Relaxed structures from a DFT study of Pt(CH3C(O)CHC(CH2)O) adsorbed on Pt(111)

They can include metastable forms and reference structures, such as a clean host or a free molecule. Learned potentials proposed many of the starting structures, and made any amorphous part.

A slab (C5H6O2Pt77), relaxed in rev-vdW-DF2 with the first 38 atoms held:
90
Lattice="12.1874 0 0 -6.0937 10.5546 0 0 0 25" pbc="T T F"
Pt 0 0 6
Pt 4.811 0.555 6
Pt 9.622 1.111 6
Pt 2.245 1.667 6
Pt 7.056 2.222 6
Pt -0.321 2.777 6
Pt 4.49 3.333 6
Pt 9.301 3.889 6
Pt 1.924 4.444 6
Pt 6.735 5 6
Pt -0.641 5.555 6
Pt 4.169 6.111 6
Pt -3.207 6.666 6
Pt 1.604 7.222 6
Pt 6.414 7.777 6
Pt -0.962 8.333 6
Pt 3.849 8.888 6
Pt -3.528 9.444 6
Pt 1.283 9.999 6
Pt 3.207 0.37 8.283
Pt 8.018 0.926 8.283
Pt 0.641 1.481 8.283
Pt 5.452 2.037 8.283
Pt 10.263 2.592 8.283
Pt 2.886 3.148 8.283
Pt 7.697 3.703 8.283
Pt 0.321 4.259 8.283
Pt 5.132 4.814 8.283
Pt -2.245 5.37 8.283
Pt 2.566 5.925 8.283
Pt 7.377 6.481 8.283
Pt 0 7.036 8.283
Pt 4.811 7.592 8.283
Pt -2.566 8.147 8.283
Pt 2.245 8.703 8.283
Pt -5.132 9.258 8.283
Pt -0.321 9.814 8.283
Pt 4.49 10.369 8.283
Pt 1.601 0.163 10.546
Pt 6.401 0.738 10.534
Pt 3.837 1.852 10.531
Pt 8.656 2.38 10.524
Pt -1.259 4.064 10.522
Pt 3.521 4.634 10.532
Pt 8.31 5.19 10.543
Pt 0.972 5.755 10.523
Pt 3.214 7.431 10.534
Pt 0.642 8.53 10.536
Pt 5.463 9.067 10.539
Pt -1.937 9.623 10.543
Pt 11.223 1.288 10.578
Pt 1.267 2.948 10.563
Pt 6.095 3.536 10.569
Pt 5.778 6.288 10.577
Pt -1.632 6.844 10.57
Pt -4.15 7.924 10.619
Pt 2.904 10.215 10.586
Pt 9.219 3.958 12.65
Pt 4.801 0.562 12.836
Pt 2.263 1.654 12.844
Pt 7.026 2.21 12.81
Pt 4.459 3.333 12.822
Pt 1.93 4.451 12.829
Pt -0.593 5.577 12.778
Pt 4.127 6.144 12.827
Pt 1.603 7.25 12.829
Pt 6.389 7.815 12.847
Pt -0.952 8.361 12.828
Pt 1.291 10.023 12.844
Pt -0.238 2.751 12.901
Pt 3.841 8.921 12.852
Pt -3.521 9.444 12.865
Pt -6.085 10.545 12.856
Pt 9.62 1.15 12.995
Pt 6.638 5.026 13.006
Pt -3.192 6.643 13.066
Pt 10.215 3.013 14.78
C 6.59 5.101 15.116
C -3.239 6.015 15.158
C 8.015 4.856 15.345
H 6.241 6.106 15.384
H 5.947 4.301 15.497
H -3.699 6.944 15.53
O 8.384 3.694 15.707
C -1.876 5.85 15.69
H -1.455 7.961 15.71
O -1.272 4.745 15.781
H -0.095 6.909 16.246
C -1.182 7.05 16.263
H -1.508 7.173 17.31

A slab (C5H6O2Pt77), relaxed in rev-vdW-DF2 with the first 38 atoms held:
90
Lattice="12.1874 0 0 -6.0937 10.5546 0 0 0 25" pbc="T T F"
Pt 0 0 6
Pt 4.811 0.555 6
Pt 9.622 1.111 6
Pt 2.245 1.667 6
Pt 7.056 2.222 6
Pt -0.321 2.777 6
Pt 4.49 3.333 6
Pt 9.301 3.889 6
Pt 1.924 4.444 6
Pt 6.735 5 6
Pt -0.641 5.555 6
Pt 4.169 6.111 6
Pt -3.207 6.666 6
Pt 1.604 7.222 6
Pt 6.414 7.777 6
Pt -0.962 8.333 6
Pt 3.849 8.888 6
Pt -3.528 9.444 6
Pt 1.283 9.999 6
Pt 3.207 0.37 8.283
Pt 8.018 0.926 8.283
Pt 0.641 1.481 8.283
Pt 5.452 2.037 8.283
Pt 10.263 2.592 8.283
Pt 2.886 3.148 8.283
Pt 7.697 3.703 8.283
Pt 0.321 4.259 8.283
Pt 5.132 4.814 8.283
Pt -2.245 5.37 8.283
Pt 2.566 5.925 8.283
Pt 7.377 6.481 8.283
Pt 0 7.036 8.283
Pt 4.811 7.592 8.283
Pt -2.566 8.147 8.283
Pt 2.245 8.703 8.283
Pt -5.132 9.258 8.283
Pt -0.321 9.814 8.283
Pt 4.49 10.369 8.283
Pt 6.419 0.747 10.524
Pt 8.671 2.417 10.525
Pt -1.269 4.076 10.53
Pt 8.353 5.187 10.531
Pt 5.792 6.311 10.542
Pt -1.588 6.852 10.535
Pt 3.214 7.418 10.528
Pt -4.163 7.966 10.546
Pt 0.647 8.524 10.526
Pt 5.471 9.07 10.546
Pt 2.898 10.193 10.536
Pt 1.623 0.209 10.579
Pt 11.246 1.289 10.554
Pt 3.841 1.859 10.59
Pt 1.307 2.969 10.595
Pt 6.08 3.525 10.555
Pt 3.537 4.632 10.571
Pt 0.983 5.726 10.562
Pt -1.934 9.624 10.554
Pt 12.112 0.084 12.822
Pt 4.885 0.544 12.81
Pt 9.598 1.153 12.84
Pt 7.103 2.232 12.826
Pt -0.357 2.839 12.832
Pt 9.318 3.921 12.843
Pt 6.792 5.019 12.828
Pt -0.634 5.584 12.84
Pt 4.206 6.171 12.799
Pt -3.164 6.675 12.838
Pt 1.626 7.268 12.823
Pt -0.893 8.328 12.843
Pt 3.858 8.918 12.831
Pt -3.399 9.445 12.839
Pt 1.32 10.02 12.837
Pt 4.585 3.356 12.871
Pt 1.926 4.522 12.934
Pt 6.448 7.736 12.871
Pt 2.203 1.667 12.97
Pt -5.108 9.311 14.771
O 4.25 3.219 14.986
C 2.201 4.417 15.018
C 2.961 3.164 15.077
C 2.369 1.816 15.158
H 3.144 1.048 15.303
H 2.812 5.275 15.322
H 1.205 4.427 15.459
H -0.314 2.996 15.831
C 1.177 1.473 15.94
O 0.888 0.254 16.148
C 0.267 2.461 16.604
H -0.435 1.919 17.247
H 0.822 3.205 17.191

A slab (C5H6O2Pt77), relaxed in rev-vdW-DF2 with the first 38 atoms held:
90
Lattice="12.1874 0 0 -6.0937 10.5546 0 0 0 25" pbc="T T F"
Pt 0 0 6
Pt 4.811 0.555 6
Pt 9.622 1.111 6
Pt 2.245 1.667 6
Pt 7.056 2.222 6
Pt -0.321 2.777 6
Pt 4.49 3.333 6
Pt 9.301 3.889 6
Pt 1.924 4.444 6
Pt 6.735 5 6
Pt -0.641 5.555 6
Pt 4.169 6.111 6
Pt -3.207 6.666 6
Pt 1.604 7.222 6
Pt 6.414 7.777 6
Pt -0.962 8.333 6
Pt 3.849 8.888 6
Pt -3.528 9.444 6
Pt 1.283 9.999 6
Pt 3.207 0.37 8.283
Pt 8.018 0.926 8.283
Pt 0.641 1.481 8.283
Pt 5.452 2.037 8.283
Pt 10.263 2.592 8.283
Pt 2.886 3.148 8.283
Pt 7.697 3.703 8.283
Pt 0.321 4.259 8.283
Pt 5.132 4.814 8.283
Pt -2.245 5.37 8.283
Pt 2.566 5.925 8.283
Pt 7.377 6.481 8.283
Pt 0 7.036 8.283
Pt 4.811 7.592 8.283
Pt -2.566 8.147 8.283
Pt 2.245 8.703 8.283
Pt -5.132 9.258 8.283
Pt -0.321 9.814 8.283
Pt 4.49 10.369 8.283
Pt 1.606 0.183 10.536
Pt 6.421 0.73 10.528
Pt 11.222 1.296 10.533
Pt 3.853 1.858 10.529
Pt 8.663 2.397 10.537
Pt 1.288 2.968 10.536
Pt 6.106 3.517 10.541
Pt -1.28 4.073 10.539
Pt 8.35 5.192 10.545
Pt 0.959 5.744 10.535
Pt -4.157 7.957 10.53
Pt 0.64 8.506 10.533
Pt -1.92 9.627 10.536
Pt 3.537 4.659 10.58
Pt 5.76 6.289 10.576
Pt -1.627 6.845 10.575
Pt 3.23 7.407 10.609
Pt 5.444 9.071 10.566
Pt 2.903 10.153 10.577
Pt 6.419 7.884 12.747
Pt 0.012 0.065 12.827
Pt 4.809 0.554 12.832
Pt 9.623 1.131 12.837
Pt 2.255 1.684 12.834
Pt 7.062 2.172 12.833
Pt -0.319 2.788 12.839
Pt 4.48 3.306 12.823
Pt 9.327 3.877 12.837
Pt 1.899 4.438 12.836
Pt 6.755 4.878 12.783
Pt -0.645 5.556 12.846
Pt 1.565 7.227 12.825
Pt -0.964 8.341 12.844
Pt -3.504 9.477 12.833
Pt 1.264 10 12.831
Pt -3.177 6.685 12.94
Pt 4.132 6.093 13.013
Pt 3.824 8.932 13.018
Pt 7.155 6.46 14.768
C 3.798 8.878 15.136
C 4.065 6.357 15.157
H 2.98 6.345 15.336
C 4.646 7.709 15.402
H 2.745 8.745 15.414
H 4.23 9.808 15.521
H 3.069 3.886 15.711
C 4.738 5.227 15.819
O 5.837 7.878 15.804
O 5.985 5.164 15.984
C 3.898 4.128 16.394
H 4.505 3.237 16.585
H 3.457 4.479 17.343

A slab (C5H6O2Pt77), relaxed in rev-vdW-DF2 with the first 38 atoms held:
90
Lattice="12.1874 0 0 -6.0937 10.5546 0 0 0 25" pbc="T T F"
Pt 0 0 6
Pt 4.811 0.555 6
Pt 9.622 1.111 6
Pt 2.245 1.667 6
Pt 7.056 2.222 6
Pt -0.321 2.777 6
Pt 4.49 3.333 6
Pt 9.301 3.889 6
Pt 1.924 4.444 6
Pt 6.735 5 6
Pt -0.641 5.555 6
Pt 4.169 6.111 6
Pt -3.207 6.666 6
Pt 1.604 7.222 6
Pt 6.414 7.777 6
Pt -0.962 8.333 6
Pt 3.849 8.888 6
Pt -3.528 9.444 6
Pt 1.283 9.999 6
Pt 3.207 0.37 8.283
Pt 8.018 0.926 8.283
Pt 0.641 1.481 8.283
Pt 5.452 2.037 8.283
Pt 10.263 2.592 8.283
Pt 2.886 3.148 8.283
Pt 7.697 3.703 8.283
Pt 0.321 4.259 8.283
Pt 5.132 4.814 8.283
Pt -2.245 5.37 8.283
Pt 2.566 5.925 8.283
Pt 7.377 6.481 8.283
Pt 0 7.036 8.283
Pt 4.811 7.592 8.283
Pt -2.566 8.147 8.283
Pt 2.245 8.703 8.283
Pt -5.132 9.258 8.283
Pt -0.321 9.814 8.283
Pt 4.49 10.369 8.283
Pt 6.416 0.734 10.537
Pt 11.23 1.292 10.548
Pt 3.55 4.612 10.524
Pt 0.949 5.728 10.549
Pt 5.79 6.279 10.532
Pt 3.212 7.389 10.53
Pt -4.159 7.947 10.527
Pt 0.633 8.513 10.53
Pt 5.461 9.059 10.525
Pt -1.922 9.616 10.539
Pt 2.886 10.172 10.523
Pt 1.626 0.186 10.569
Pt 3.854 1.847 10.56
Pt 8.663 2.418 10.559
Pt 1.277 2.939 10.559
Pt 6.077 3.5 10.574
Pt -1.284 4.072 10.605
Pt 8.349 5.157 10.568
Pt -1.587 6.82 10.586
Pt 1.903 4.56 12.714
Pt 4.827 0.528 12.844
Pt 9.601 1.057 12.804
Pt 7.063 2.185 12.839
Pt -0.286 2.676 12.842
Pt 6.731 4.997 12.847
Pt 4.196 6.114 12.822
Pt -3.22 6.67 12.833
Pt 1.626 7.285 12.815
Pt 6.419 7.751 12.835
Pt -0.957 8.348 12.85
Pt 3.869 8.875 12.827
Pt -3.514 9.387 12.847
Pt 1.286 9.99 12.839
Pt 6.1 10.481 12.825
Pt 2.267 1.557 12.885
Pt 4.548 3.305 12.916
Pt 9.264 3.877 12.956
Pt -0.622 5.598 13
Pt 2.713 3.294 14.753
O -0.53 2.834 14.986
C 9.488 3.819 15.057
C -1.236 3.902 15.08
C -0.598 5.231 15.162
H 9.109 2.849 15.399
H 8.954 4.675 15.485
H -1.279 6.029 15.485
C 0.735 5.401 15.759
H 0.489 7.558 15.794
O 1.556 4.464 15.995
H 2.17 6.969 16.038
C 1.109 6.773 16.247
H 0.975 6.8 17.342

A slab (C5H6O2Pt77), relaxed in rev-vdW-DF2 with the first 38 atoms held:
90
Lattice="12.1874 0 0 -6.0937 10.5546 0 0 0 25" pbc="T T F"
Pt 0 0 6
Pt 4.811 0.555 6
Pt 9.622 1.111 6
Pt 2.245 1.667 6
Pt 7.056 2.222 6
Pt -0.321 2.777 6
Pt 4.49 3.333 6
Pt 9.301 3.889 6
Pt 1.924 4.444 6
Pt 6.735 5 6
Pt -0.641 5.555 6
Pt 4.169 6.111 6
Pt -3.207 6.666 6
Pt 1.604 7.222 6
Pt 6.414 7.777 6
Pt -0.962 8.333 6
Pt 3.849 8.888 6
Pt -3.528 9.444 6
Pt 1.283 9.999 6
Pt 3.207 0.37 8.283
Pt 8.018 0.926 8.283
Pt 0.641 1.481 8.283
Pt 5.452 2.037 8.283
Pt 10.263 2.592 8.283
Pt 2.886 3.148 8.283
Pt 7.697 3.703 8.283
Pt 0.321 4.259 8.283
Pt 5.132 4.814 8.283
Pt -2.245 5.37 8.283
Pt 2.566 5.925 8.283
Pt 7.377 6.481 8.283
Pt 0 7.036 8.283
Pt 4.811 7.592 8.283
Pt -2.566 8.147 8.283
Pt 2.245 8.703 8.283
Pt -5.132 9.258 8.283
Pt -0.321 9.814 8.283
Pt 4.49 10.369 8.283
Pt 6.418 0.746 10.535
Pt 11.233 1.29 10.535
Pt 3.846 1.845 10.532
Pt 1.282 2.951 10.536
Pt 6.092 3.517 10.539
Pt -1.292 4.063 10.548
Pt 3.53 4.63 10.53
Pt 8.346 5.172 10.533
Pt 0.96 5.732 10.54
Pt 5.778 6.297 10.535
Pt 3.2 7.413 10.528
Pt 5.454 9.077 10.532
Pt 2.883 10.192 10.534
Pt 1.628 0.159 10.579
Pt 8.671 2.429 10.574
Pt -1.587 6.863 10.572
Pt -4.16 7.968 10.566
Pt 0.614 8.524 10.582
Pt -1.928 9.608 10.612
Pt -3.292 6.705 12.749
Pt 12.173 0.017 12.836
Pt 4.83 0.612 12.819
Pt 9.627 1.121 12.841
Pt 2.253 1.691 12.838
Pt 7.06 2.239 12.843
Pt -0.306 2.755 12.84
Pt 4.494 3.352 12.835
Pt 1.975 4.437 12.835
Pt 6.71 5.005 12.831
Pt -0.525 5.509 12.783
Pt 4.172 6.125 12.832
Pt 1.642 7.233 12.824
Pt 6.364 7.799 12.829
Pt 3.846 8.905 12.834
Pt 1.31 10.029 12.836
Pt 9.282 3.871 12.947
Pt -0.926 8.378 13.013
Pt -3.557 9.489 13.021
Pt -2.151 5.577 14.772
C -3.489 9.504 15.137
C -1.155 8.515 15.159
H -0.828 9.549 15.337
C -2.617 8.352 15.405
H -3.052 10.473 15.414
H -4.503 9.365 15.525
H 1.494 8.757 15.719
O -3.126 7.263 15.809
C -0.27 7.542 15.819
O -0.575 6.331 15.984
C 1.028 8.021 16.392
H 1.708 7.18 16.568
H 0.824 8.528 17.352
